Relaxed crystal structures

Sc2TeO6 (P-31m), relaxed in r2SCAN:
{"group": "P-31m", "cell": {"a": 5.17, "c": 4.388}, "sites": [["Te", "1a", 0, 0, 0], ["Sc", "2d", "1/3", "2/3", 0.5], ["O", "6k", 0.3124, 0, 0.2452]]}
